Relaxed structures from a DFT study of the aqueous cleavage of the Si-N bond of SiH(OH)2-NHSiH3 (a cluster model of silicon nitride) by HF2⁻; 3 further explicit waters

They can include metastable forms and fragments. Learned potentials proposed many of the starting structures.

The reactants' complex (2 F, 14 H, 1 N, 5 O and 2 Si atoms, charge -1, singlet), relaxed in B3LYP-D4 in a continuum of water:
24
pbc="F F F"
O -1.11 -1.481 1.289
Si -0.807 -1.934 -0.257
O -1.715 -1.14 -1.366
N 0.883 -1.656 -0.546
Si 2.153 -1.835 0.638
F -1.706 1.483 -1.128
F -3.064 2.988 -2.325
O 1.28 2.159 1.455
O -1.34 1.183 1.548
O 0.993 1.283 -1.139
H -1.173 -0.499 1.469
H -1.173 -3.357 -0.381
H -1.732 -0.147 -1.343
H 1.183 -1.887 -1.498
H 2.102 -3.143 1.345
H 3.449 -1.724 -0.072
H 2.053 -0.767 1.66
H 1.876 1.542 1.906
H 0.031 1.475 -1.222
H 1.285 1.867 0.509
H -0.429 1.547 1.648
H -1.568 1.387 0.613
H 1.013 0.313 -0.99
H -2.483 2.343 -1.812

The products' complex (2 F, 14 H, 1 N, 5 O and 2 Si atoms, charge -1, singlet), relaxed in B3LYP-D4 in a continuum of water:
24
pbc="F F F"
O -1.422 0.184 -2.018
Si 0.073 0.654 -2.428
O 1.163 -0.521 -2.628
N -0.433 0.86 1.793
Si -0.991 2.471 1.443
F 1.824 -2.029 -0.759
F 0.621 1.653 -1.26
O -1.886 -0.993 0.273
O 2.328 -0.164 1.006
O -0.284 -3.222 0.139
H -1.61 -0.29 -1.145
H -0.008 1.448 -3.659
H 1.428 -1.153 -1.87
H -0.471 0.604 2.781
H -1.877 2.878 2.563
H 0.107 3.465 1.315
H -1.781 2.499 0.189
H 2.165 -0.876 0.332
H -1.342 -1.819 0.276
H -1.407 -0.365 0.882
H 2.812 0.523 0.527
H 0.493 0.59 1.434
H -0.063 -3.6 1.003
H 0.56 -2.797 -0.187

An intermediate (2 F, 14 H, 1 N, 5 O and 2 Si atoms, charge -1, singlet), relaxed in B3LYP-D4 in a continuum of water:
24
pbc="F F F"
O -1.435 -0.039 0.878
Si -0.974 0.973 -0.561
O -1.014 -0.377 -1.598
N 0.526 1.428 0.24
Si 0.705 1.572 1.962
F -0.561 1.937 -1.943
F -3.667 -0.324 1.634
O 2.172 -0.927 -0.313
O 1.225 -1.149 -2.948
O 0.205 -2.286 1.075
H -0.906 -0.86 1.021
H -2.22 1.754 -0.364
H -1.276 -1.198 -1.158
H 1.079 2.107 -0.284
H 1.906 2.419 2.198
H -0.446 2.226 2.638
H 0.941 0.266 2.626
H -2.678 -0.2 1.29
H 1.995 -1.073 -1.27
H 1.691 -0.086 -0.126
H 1.535 -0.433 -3.523
H 0.38 -0.815 -2.555
H -0.14 -3.009 0.529
H 0.956 -1.907 0.553

An intermediate (2 F, 14 H, 1 N, 5 O and 2 Si atoms, charge -1, singlet), relaxed in B3LYP-D4 in a continuum of water:
24
pbc="F F F"
O 1.423 1.7 0.78
Si 1.847 0.528 -0.355
O 1.138 0.54 -1.841
N 0.27 -0.518 0.461
Si 0.342 -0.762 2.23
F -1.098 -0.597 -2.441
F 3.204 1.411 -0.891
O -0.284 -2.829 -1.402
O -2.516 0.652 -0.7
O -1.22 2.725 0.66
H 2.033 2.453 0.808
H 2.679 -0.62 0.062
H 0.264 0.097 -2.029
H -0.612 -0.042 0.22
H 1.761 -0.858 2.633
H -0.355 -2.025 2.566
H -0.328 0.378 2.885
H -2.023 0.14 -1.407
H -0.668 -2.027 -1.856
H -1.047 -3.319 -1.062
H -3.04 -0.005 -0.217
H 0.217 -1.424 -0.037
H -1.69 1.998 0.196
H -0.298 2.404 0.735
